Relaxed structures from a DFT study of the reaction O-H* + Hf(NEtMe)4 → O-Hf(NEtMe)3* + HNEtMe (first ligand exchange) on hydroxylated wurtzite ZnO(0001), with 5.6 bridging OH per nm²

They can include metastable forms and reference structures, such as a clean host or a free molecule. Learned potentials proposed many of the starting structures, and made any amorphous part.

A slab (C9H35HfN3O54Zn48), relaxed in r2SCAN+rVV10 with the first 54 atoms held:
150
Lattice="11.174 0 0 -5.587 9.677 0 0 0 30" pbc="T T F"
H 0.863 1.576 6
H 6.45 1.576 6
H 0.863 4.802 6
H 6.45 4.801 6
H 0.863 8.027 6
H 6.45 8.027 6
O 0.86 1.577 6.964
O 6.447 1.577 6.964
O 3.672 3.197 6.997
O 9.259 3.197 6.997
O 0.86 4.803 6.964
O 6.447 4.803 6.964
O -1.915 6.423 6.997
O 3.672 6.423 6.997
O 0.86 8.028 6.964
O 6.447 8.029 6.964
O -1.915 9.648 6.997
O 3.672 9.649 6.997
Zn 4.475 1.585 7.592
Zn 10.062 1.585 7.592
Zn 1.898 3.19 7.625
Zn 7.486 3.19 7.625
Zn -1.112 4.81 7.592
Zn 4.475 4.81 7.592
Zn -3.689 6.416 7.625
Zn 1.899 6.416 7.625
Zn -1.112 8.036 7.592
Zn 4.475 8.036 7.592
Zn -3.689 9.642 7.625
Zn 1.898 9.642 7.625
O 4.606 1.587 9.586
O 10.193 1.587 9.586
O 1.751 3.179 9.559
O 7.339 3.179 9.559
O -0.981 4.812 9.586
O 4.606 4.812 9.586
O 1.752 6.405 9.559
O 7.339 6.405 9.559
O -0.981 8.038 9.586
O 4.606 8.038 9.586
O -3.836 9.63 9.559
O 1.751 9.63 9.559
Zn 3.638 3.2 10.166
Zn 9.225 3.2 10.166
Zn -1.949 6.425 10.166
Zn 3.638 6.425 10.166
Zn -1.949 9.651 10.166
Zn 3.638 9.651 10.166
Zn 0.864 1.565 10.272
Zn 6.451 1.565 10.272
Zn 0.864 4.791 10.272
Zn 6.451 4.79 10.272
Zn 0.864 8.016 10.272
Zn 6.451 8.016 10.272
O 3.603 3.159 12.14
O 9.197 3.22 12.123
O 3.576 6.41 12.135
O -1.992 6.472 12.136
O -1.961 9.616 12.124
O 3.586 9.672 12.142
O 0.868 1.564 12.227
O 6.475 1.594 12.244
O 0.901 4.775 12.236
O 6.455 4.809 12.215
O 0.902 8.024 12.24
O 6.419 7.996 12.202
Zn 4.561 1.547 12.731
Zn 10.133 1.605 12.72
Zn -1.028 4.849 12.666
Zn 4.548 4.798 12.695
Zn 4.524 8.035 12.705
Zn -0.992 8.04 12.804
Zn -3.794 9.59 12.832
Zn 1.8 3.154 12.925
Zn 7.392 3.227 12.909
Zn 7.362 6.418 12.926
Zn 1.775 6.403 12.956
Zn 1.778 9.645 12.956
O 4.489 4.765 14.621
O -1.022 4.933 14.582
O 4.431 8.056 14.636
O 4.554 1.48 14.675
O 10.123 1.683 14.671
O -0.902 8.069 14.747
O -3.821 9.513 14.772
O 7.442 3.309 14.902
O 7.337 6.429 14.897
O 7.369 0.049 14.974
O 1.807 3.061 14.975
O 1.762 6.327 14.976
Zn 9.301 0.038 15.339
Zn 3.688 6.393 15.341
Zn -1.941 6.501 15.329
Zn 0.771 1.404 15.375
Zn 6.36 1.736 15.382
Zn 3.739 3.124 15.357
Zn -1.836 3.335 15.363
Zn 0.73 4.684 15.416
Zn -1.967 9.599 15.435
Zn 6.229 8.01 15.539
Zn 6.248 4.85 15.576
Zn 0.843 8.025 15.654
O 10.968 0.054 16.648
O 5.338 3.171 16.653
O 5.26 6.428 16.665
O -0.512 3.816 16.853
O -1.271 6.482 17.176
O -1.948 9.454 17.323
H 7.914 1.341 17.372
H -1.111 5.552 17.409
H 6.213 0.798 17.525
H -0.226 3.178 17.515
H 10.998 0.037 17.61
H 5.265 3.036 17.603
H 5.209 6.445 17.626
H 3.017 8.81 17.575
H 2.63 6.496 17.657
N 1.08 7.979 17.687
H 0.974 5.861 17.755
H -3.65 6.774 17.937
C 7.211 0.754 17.976
C 1.624 6.673 18.08
C 2.07 8.977 18.126
Hf -1.126 8.204 18.455
H 6.69 4.552 18.602
H 8.462 4.586 18.654
H 7.12 1.257 18.939
C -3.639 6.517 19.003
C 7.556 4.989 19.115
H 4.282 1.446 19.206
H 1.74 6.6 19.172
H 2.321 8.788 19.178
H 6.573 6.882 19.422
N -2.541 7.197 19.648
N -0.451 9.408 20.009
C 4.655 1.093 20.175
H 7.527 4.66 20.155
H 5.491 1.757 20.463
H 2.666 0.652 20.894
H 0.762 7.972 20.94
C -2.701 7.231 21.084
C 0.426 9.005 21.081
H 1.328 9.641 21.14
C 3.532 1.241 21.202
H 3.227 2.287 21.297
H -3.67 7.674 21.376
H -2.661 6.233 21.546
H -1.917 7.834 21.538
H -0.047 9.045 22.074
H 3.841 0.896 22.191

A slab (C9H35HfN3O54Zn48), relaxed in r2SCAN+rVV10 with the first 54 atoms held:
150
Lattice="11.174 0 0 -5.587 9.677 0 0 0 30" pbc="T T F"
H 0.863 1.576 6
H 6.45 1.576 6
H 0.863 4.802 6
H 6.45 4.801 6
H 0.863 8.027 6
H 6.45 8.027 6
O 0.86 1.577 6.964
O 6.447 1.577 6.964
O 3.672 3.197 6.997
O 9.259 3.197 6.997
O 0.86 4.803 6.964
O 6.447 4.803 6.964
O -1.915 6.423 6.997
O 3.672 6.423 6.997
O 0.86 8.028 6.964
O 6.447 8.029 6.964
O -1.915 9.648 6.997
O 3.672 9.649 6.997
Zn 4.475 1.585 7.592
Zn 10.062 1.585 7.592
Zn 1.898 3.19 7.625
Zn 7.486 3.19 7.625
Zn -1.112 4.81 7.592
Zn 4.475 4.81 7.592
Zn -3.689 6.416 7.625
Zn 1.899 6.416 7.625
Zn -1.112 8.036 7.592
Zn 4.475 8.036 7.592
Zn -3.689 9.642 7.625
Zn 1.898 9.642 7.625
O 4.606 1.587 9.586
O 10.193 1.587 9.586
O 1.751 3.179 9.559
O 7.339 3.179 9.559
O -0.981 4.812 9.586
O 4.606 4.812 9.586
O 1.752 6.405 9.559
O 7.339 6.405 9.559
O -0.981 8.038 9.586
O 4.606 8.038 9.586
O -3.836 9.63 9.559
O 1.751 9.63 9.559
Zn 3.638 3.2 10.166
Zn 9.225 3.2 10.166
Zn -1.949 6.425 10.166
Zn 3.638 6.425 10.166
Zn -1.949 9.651 10.166
Zn 3.638 9.651 10.166
Zn 0.864 1.565 10.272
Zn 6.451 1.565 10.272
Zn 0.864 4.791 10.272
Zn 6.451 4.79 10.272
Zn 0.864 8.016 10.272
Zn 6.451 8.016 10.272
O 3.605 3.159 12.142
O 9.196 3.22 12.121
O 3.575 6.411 12.135
O -1.991 6.471 12.135
O -1.961 9.618 12.126
O 3.584 9.671 12.142
O 0.869 1.566 12.226
O 6.473 1.591 12.245
O 0.904 4.776 12.237
O 6.452 4.809 12.214
O 0.902 8.024 12.243
O 6.418 7.996 12.2
Zn 4.561 1.547 12.739
Zn 10.132 1.604 12.715
Zn -1.026 4.848 12.662
Zn 4.546 4.799 12.697
Zn 4.524 8.036 12.707
Zn -0.993 8.04 12.805
Zn -3.796 9.59 12.828
Zn 1.803 3.154 12.925
Zn 7.39 3.226 12.905
Zn 7.361 6.417 12.922
Zn 1.777 6.404 12.96
Zn 1.779 9.645 12.959
O 4.485 4.774 14.623
O -1.019 4.928 14.578
O 4.435 8.06 14.638
O 4.554 1.484 14.688
O 10.123 1.68 14.664
O -0.905 8.069 14.748
O -3.829 9.517 14.768
O 7.442 3.308 14.895
O 7.335 6.428 14.89
O 7.369 0.051 14.979
O 1.81 3.062 14.976
O 1.764 6.328 14.986
Zn 9.301 0.039 15.344
Zn 3.692 6.402 15.344
Zn -1.944 6.497 15.322
Zn 0.767 1.406 15.374
Zn 6.361 1.741 15.387
Zn 3.742 3.132 15.363
Zn -1.839 3.33 15.354
Zn 0.73 4.681 15.412
Zn -1.974 9.599 15.43
Zn 6.236 8.013 15.546
Zn 6.249 4.856 15.578
Zn 0.844 8.028 15.652
O 10.953 0.067 16.652
O 5.348 3.196 16.654
O 5.27 6.453 16.67
O -0.516 3.79 16.847
O -1.266 6.421 17.161
H 7.807 1.321 17.319
H -1.104 5.479 17.349
O -2.035 9.423 17.313
H -0.242 3.144 17.505
H 10.995 0.041 17.612
H 6.11 0.819 17.607
H 5.307 3.117 17.613
H 5.247 6.428 17.63
N 1.027 7.993 17.687
H 2.968 8.832 17.696
H 0.95 5.872 17.757
H 2.597 6.536 17.752
H 7.567 5.271 17.863
C 7.135 0.773 17.991
C 1.568 6.695 18.116
C 1.986 8.999 18.179
Hf -1.182 8.167 18.416
H 7.121 1.313 18.938
C 7.442 5.003 18.917
H 7.461 3.912 19.01
H 4.038 1.465 19.101
H 6.458 5.347 19.248
H 1.62 6.632 19.215
H 2.154 8.818 19.248
H -1.662 5.2 19.429
N -2.523 7.088 19.625
C -2.612 5.653 19.741
C 4.503 1.172 20.045
H 6.61 7.619 19.996
N -0.709 9.454 19.99
H 5.35 1.857 20.231
C -3.543 7.772 20.388
H -3.358 8.85 20.38
H -2.749 5.367 20.799
H 3.774 1.363 20.853
H -0.131 7.859 21.191
C -0.313 8.938 21.286
H 1.789 9.504 21.253
H -3.557 7.446 21.442
C 0.918 9.595 21.908
H -1.15 9.034 22.003
H 6.339 0.98 22.097
H 1.161 9.125 22.863

A slab (C9H35HfN3O54Zn48), relaxed in r2SCAN+rVV10 with the first 54 atoms held:
150
Lattice="11.174 0 0 -5.587 9.677 0 0 0 30" pbc="T T F"
H 0.863 1.576 6
H 6.45 1.576 6
H 0.863 4.802 6
H 6.45 4.801 6
H 0.863 8.027 6
H 6.45 8.027 6
O 0.86 1.577 6.964
O 6.447 1.577 6.964
O 3.672 3.197 6.997
O 9.259 3.197 6.997
O 0.86 4.803 6.964
O 6.447 4.803 6.964
O -1.915 6.423 6.997
O 3.672 6.423 6.997
O 0.86 8.028 6.964
O 6.447 8.029 6.964
O -1.915 9.648 6.997
O 3.672 9.649 6.997
Zn 4.475 1.585 7.592
Zn 10.062 1.585 7.592
Zn 1.898 3.19 7.625
Zn 7.486 3.19 7.625
Zn -1.112 4.81 7.592
Zn 4.475 4.81 7.592
Zn -3.689 6.416 7.625
Zn 1.899 6.416 7.625
Zn -1.112 8.036 7.592
Zn 4.475 8.036 7.592
Zn -3.689 9.642 7.625
Zn 1.898 9.642 7.625
O 4.606 1.587 9.586
O 10.193 1.587 9.586
O 1.751 3.179 9.559
O 7.339 3.179 9.559
O -0.981 4.812 9.586
O 4.606 4.812 9.586
O 1.752 6.405 9.559
O 7.339 6.405 9.559
O -0.981 8.038 9.586
O 4.606 8.038 9.586
O -3.836 9.63 9.559
O 1.751 9.63 9.559
Zn 3.638 3.2 10.166
Zn 9.225 3.2 10.166
Zn -1.949 6.425 10.166
Zn 3.638 6.425 10.166
Zn -1.949 9.651 10.166
Zn 3.638 9.651 10.166
Zn 0.864 1.565 10.272
Zn 6.451 1.565 10.272
Zn 0.864 4.791 10.272
Zn 6.451 4.79 10.272
Zn 0.864 8.016 10.272
Zn 6.451 8.016 10.272
O 3.603 3.163 12.136
O 9.199 3.221 12.122
O 3.577 6.416 12.132
O -1.992 6.473 12.137
O -1.962 9.611 12.13
O 3.585 9.669 12.139
O 0.875 1.553 12.229
O 6.479 1.595 12.238
O 0.903 4.774 12.236
O 6.451 4.808 12.212
O 0.889 8.027 12.246
O 6.423 8.006 12.202
Zn 4.564 1.548 12.715
Zn 10.135 1.602 12.708
Zn 4.545 4.802 12.695
Zn -1.027 4.851 12.661
Zn 4.53 8.038 12.712
Zn -1.001 8.038 12.833
Zn 1.802 3.149 12.918
Zn 7.391 3.228 12.906
Zn 7.355 6.42 12.918
Zn -3.787 9.585 12.863
Zn 1.777 6.408 12.95
Zn 1.779 9.648 12.95
O 4.479 4.775 14.62
O -1.014 4.931 14.58
O 4.442 8.063 14.638
O 4.563 1.496 14.653
O 10.126 1.68 14.654
O -0.932 8.051 14.787
O -3.803 9.511 14.815
O 7.445 3.311 14.895
O 7.319 6.425 14.88
O 7.367 0.058 14.967
O 1.811 3.053 14.968
O 1.761 6.335 14.965
Zn 9.298 0.037 15.342
Zn 3.745 3.128 15.347
Zn -1.835 3.325 15.344
Zn 3.684 6.408 15.341
Zn -1.97 6.469 15.33
Zn 0.762 1.402 15.376
Zn 6.353 1.744 15.389
Zn 0.748 4.679 15.385
Zn -1.947 9.633 15.458
Zn 6.243 4.859 15.573
Zn 6.236 8.002 15.591
Zn 0.849 8.049 15.655
O 10.922 0.076 16.646
O 5.358 3.184 16.642
O 5.253 6.439 16.659
O -0.504 3.797 16.836
H 7.556 1.081 17.205
O -1.462 6.304 17.239
O -1.714 9.672 17.347
H -1.132 5.39 17.351
H -0.221 3.162 17.501
H 10.955 0.016 17.606
H 5.274 3.049 17.59
H 0.878 5.803 17.611
H 5.242 6.454 17.62
N 0.929 7.926 17.658
H 2.511 6.481 17.772
H 5.975 0.824 17.986
H 2.861 8.723 18.029
C 7.054 0.69 18.099
C 1.452 6.615 18.057
Hf -1.4 8.092 18.316
C 1.811 8.902 18.327
H 7.778 5.516 18.565
N -3.409 7.59 18.829
H 7.394 1.303 18.935
H -3.987 9.576 18.908
H 5.849 8.414 19.049
H 1.409 6.491 19.15
H 6.241 6.16 19.186
C 7.342 6.27 19.228
C -4.276 8.619 19.361
H 1.766 8.703 19.407
H 4.777 0.97 20.144
N -0.775 8.561 20.222
H 7.612 5.995 20.262
H -1.006 6.526 20.597
C 5.009 0.168 20.849
C -4.28 8.777 20.883
H 6.039 0.329 21.203
C -0.789 7.453 21.157
H -3.281 9.032 21.237
H -4.97 9.569 21.189
H 1.359 7.125 21.291
H 6.581 7.855 21.377
H 4.352 0.299 21.726
H -1.624 7.562 21.874
C 0.499 7.251 21.953
H 0.422 6.366 22.589
H 0.697 8.106 22.6

A slab (C9H35HfN3O54Zn48), relaxed in r2SCAN+rVV10 with the first 54 atoms held:
150
Lattice="11.174 0 0 -5.587 9.677 0 0 0 30" pbc="T T F"
H 0.863 1.576 6
H 6.45 1.576 6
H 0.863 4.802 6
H 6.45 4.802 6
H 0.863 8.027 6
H 6.45 8.027 6
O 0.86 1.577 6.964
O 6.447 1.577 6.964
O 3.672 3.197 6.997
O 9.259 3.197 6.997
O 0.86 4.803 6.964
O 6.447 4.803 6.964
O -1.915 6.423 6.997
O 3.672 6.423 6.997
O 0.86 8.028 6.964
O 6.447 8.029 6.964
O -1.915 9.648 6.997
O 3.672 9.648 6.997
Zn 4.475 1.585 7.592
Zn 10.062 1.585 7.592
Zn 1.898 3.19 7.626
Zn 7.486 3.19 7.626
Zn -1.112 4.81 7.592
Zn 4.475 4.81 7.592
Zn -3.688 6.416 7.626
Zn 1.898 6.416 7.626
Zn -1.112 8.036 7.592
Zn 4.475 8.036 7.592
Zn -3.688 9.642 7.626
Zn 1.898 9.642 7.626
O 4.606 1.587 9.586
O 10.193 1.587 9.586
O 1.752 3.179 9.559
O 7.339 3.179 9.559
O -0.981 4.812 9.586
O 4.606 4.812 9.586
O 1.752 6.405 9.559
O 7.339 6.405 9.559
O -0.981 8.038 9.586
O 4.606 8.038 9.586
O -3.836 9.63 9.559
O 1.752 9.63 9.559
Zn 3.638 3.2 10.166
Zn 9.225 3.2 10.166
Zn -1.949 6.425 10.166
Zn 3.638 6.425 10.166
Zn -1.949 9.651 10.166
Zn 3.638 9.651 10.166
Zn 0.864 1.565 10.272
Zn 6.451 1.565 10.272
Zn 0.864 4.791 10.272
Zn 6.451 4.79 10.272
Zn 0.864 8.016 10.272
Zn 6.451 8.016 10.272
O 3.621 3.157 12.134
O 9.201 3.211 12.117
O 3.569 6.409 12.137
O -1.996 6.451 12.128
O -1.989 9.613 12.143
O 3.584 9.655 12.131
O 0.875 1.567 12.215
O 6.475 1.599 12.241
O 0.913 4.785 12.231
O 6.455 4.818 12.212
O 6.431 8.028 12.211
O 0.887 8.023 12.25
Zn 4.561 1.539 12.725
Zn 10.143 1.588 12.698
Zn -1.016 4.837 12.656
Zn 4.548 4.801 12.695
Zn 4.532 8.028 12.705
Zn -1.017 8.024 12.792
Zn 1.809 3.151 12.914
Zn 7.398 3.235 12.896
Zn 7.358 6.433 12.92
Zn -3.82 9.623 12.918
Zn 1.783 9.65 12.936
Zn 1.774 6.405 12.973
O 10.106 1.625 14.626
O 4.503 4.771 14.623
O -0.991 4.889 14.57
O 4.435 8.029 14.632
O 4.585 1.459 14.679
O -0.972 8.009 14.742
O 1.864 3.078 14.912
O 7.461 3.324 14.89
O 7.319 6.455 14.88
O -3.863 9.607 14.883
O 7.368 0.058 14.954
O 1.749 6.354 15.022
Zn 9.297 0.008 15.336
Zn 3.766 3.116 15.328
Zn -1.809 3.291 15.321
Zn 6.394 1.748 15.369
Zn 0.753 4.668 15.417
Zn -1.963 6.396 15.37
Zn 3.69 6.385 15.358
Zn -1.966 9.577 15.364
Zn 0.683 1.533 15.558
Zn 6.265 4.867 15.565
Zn 6.217 8.024 15.566
Zn 0.793 8.064 15.591
O 5.386 3.155 16.645
O -0.216 3.291 16.649
O 5.273 6.412 16.684
O 5.292 9.666 16.697
O -1.457 6.109 17.195
O -1.851 9.376 17.332
H 5.925 0.664 17.403
H -0.418 3.578 17.545
H 5.317 3.086 17.602
H 5.227 6.418 17.646
H 2.863 7.815 17.608
N 0.785 8.311 17.612
H -2.757 9.499 17.639
H 7.646 0.327 17.691
H 5.188 9.675 17.653
H 1.752 6.444 17.826
C 6.619 0.038 17.975
C 1.915 7.495 18.08
H 7.391 5.507 18.225
Hf -1.25 7.532 18.382
H 0.251 4.961 18.937
H 2.046 7.546 19.165
C 7.359 5.552 19.317
N -3.105 7.944 19.351
C 6.404 0.354 19.453
H 6.081 7.28 19.484
H -4.436 9.6 19.559
H 5.352 0.229 19.731
H 2.876 0.321 19.658
H 6.671 1.393 19.664
H 6.573 4.883 19.678
H -2.855 5.183 19.685
C 7.1 6.969 19.802
C -3.451 9.231 19.91
C 0.122 5.235 19.991
N -0.418 6.581 20.038
H 1.416 9.393 20.104
H 2.228 5.677 20.339
H -0.61 4.517 20.411
H 1.781 3.981 20.586
C 1.448 5.014 20.72
H 7.053 6.96 20.907
H -3.52 9.202 21.011
C -0.666 7.027 21.392
H -1.247 7.953 21.385
H 1.35 5.19 21.792
H -1.25 6.284 21.964
H 0.252 7.223 21.965

A slab (C9H35HfN3O54Zn48), relaxed in r2SCAN+rVV10 with the first 54 atoms held:
150
Lattice="11.174 0 0 -5.587 9.677 0 0 0 30" pbc="T T F"
H 0.863 1.576 6
H 6.45 1.576 6
H 0.863 4.802 6
H 6.45 4.802 6
H 0.863 8.027 6
H 6.45 8.027 6
O 0.86 1.577 6.964
O 6.447 1.577 6.964
O 3.672 3.197 6.997
O 9.259 3.197 6.997
O 0.86 4.803 6.964
O 6.447 4.803 6.964
O -1.915 6.423 6.997
O 3.672 6.423 6.997
O 0.86 8.028 6.964
O 6.447 8.029 6.964
O -1.915 9.648 6.997
O 3.672 9.648 6.997
Zn 4.475 1.585 7.592
Zn 10.062 1.585 7.592
Zn 1.898 3.19 7.626
Zn 7.486 3.19 7.626
Zn -1.112 4.81 7.592
Zn 4.475 4.81 7.592
Zn -3.688 6.416 7.626
Zn 1.898 6.416 7.626
Zn -1.112 8.036 7.592
Zn 4.475 8.036 7.592
Zn -3.688 9.642 7.626
Zn 1.898 9.642 7.626
O 4.606 1.587 9.586
O 10.193 1.587 9.586
O 1.752 3.179 9.559
O 7.339 3.179 9.559
O -0.981 4.812 9.586
O 4.606 4.812 9.586
O 1.752 6.405 9.559
O 7.339 6.405 9.559
O -0.981 8.038 9.586
O 4.606 8.038 9.586
O -3.836 9.63 9.559
O 1.752 9.63 9.559
Zn 3.638 3.2 10.166
Zn 9.225 3.2 10.166
Zn -1.949 6.425 10.166
Zn 3.638 6.425 10.166
Zn -1.949 9.651 10.166
Zn 3.638 9.651 10.166
Zn 0.864 1.565 10.272
Zn 6.451 1.565 10.272
Zn 0.864 4.791 10.272
Zn 6.451 4.79 10.272
Zn 0.864 8.016 10.272
Zn 6.451 8.016 10.272
O 3.605 3.16 12.141
O 9.197 3.219 12.121
O 3.575 6.412 12.134
O -1.991 6.471 12.136
O -1.961 9.617 12.127
O 3.583 9.671 12.14
O 0.869 1.565 12.225
O 6.474 1.59 12.244
O 0.904 4.776 12.236
O 6.453 4.808 12.214
O 0.9 8.024 12.242
O 6.419 7.996 12.2
Zn 4.562 1.548 12.736
Zn 10.133 1.603 12.714
Zn -1.026 4.847 12.661
Zn 4.547 4.801 12.697
Zn 4.524 8.036 12.704
Zn -0.993 8.04 12.809
Zn -3.796 9.589 12.831
Zn 1.802 3.153 12.924
Zn 7.391 3.225 12.904
Zn 7.361 6.416 12.923
Zn 1.776 6.405 12.958
Zn 1.779 9.645 12.959
O 4.485 4.778 14.623
O -1.018 4.923 14.577
O 4.434 8.063 14.634
O 4.555 1.488 14.683
O 10.123 1.677 14.662
O -0.91 8.068 14.754
O -3.829 9.516 14.772
O 7.443 3.305 14.893
O 7.335 6.426 14.892
O 7.369 0.048 14.979
O 1.81 3.061 14.974
O 1.762 6.331 14.981
Zn 9.299 0.038 15.346
Zn 3.69 6.406 15.343
Zn -1.945 6.49 15.323
Zn 0.766 1.407 15.377
Zn 6.361 1.739 15.386
Zn 3.741 3.135 15.361
Zn -1.839 3.325 15.352
Zn 0.733 4.682 15.408
Zn -1.973 9.605 15.426
Zn 6.233 8.012 15.545
Zn 6.248 4.855 15.58
Zn 0.842 8.028 15.66
O 5.348 3.202 16.649
O 10.949 0.068 16.654
O 5.267 6.463 16.668
O -0.511 3.783 16.844
O -1.241 6.397 17.154
H 7.735 1.315 17.321
H -1.075 5.453 17.335
O -2.006 9.463 17.317
H -0.234 3.139 17.504
H 10.989 0.032 17.614
H 6.042 0.789 17.598
H 5.312 3.125 17.607
H 5.232 6.464 17.629
H 0.982 5.861 17.737
H 2.615 6.559 17.716
N 1.013 7.982 17.693
H 7.591 5.102 17.798
H 2.937 8.855 17.766
C 7.063 0.768 17.995
C 1.587 6.692 18.097
C 1.936 9.006 18.213
Hf -1.229 8.145 18.395
H 7.03 1.329 18.929
C 7.404 4.914 18.86
H 7.477 3.838 19.047
H 6.38 5.221 19.09
H 1.659 6.615 19.193
H 2.07 8.837 19.29
H 4.262 1.485 19.362
H -1.759 5.27 19.495
N -2.721 7.114 19.461
H 6.373 7.615 19.538
C -2.751 5.694 19.699
C -3.836 7.818 20.042
H -3.67 8.898 19.986
N -0.662 9.304 20.024
C 4.639 1.017 20.276
H 5.537 1.576 20.603
H -2.953 5.489 20.766
H 0.283 7.631 20.819
H 3.878 1.174 21.056
H -3.984 7.566 21.107
C -0.042 8.632 21.147
H 0.883 9.157 21.452
H -1.839 7.906 22.094
C -0.939 8.456 22.372
H -1.238 9.421 22.785
H -0.418 7.906 23.159
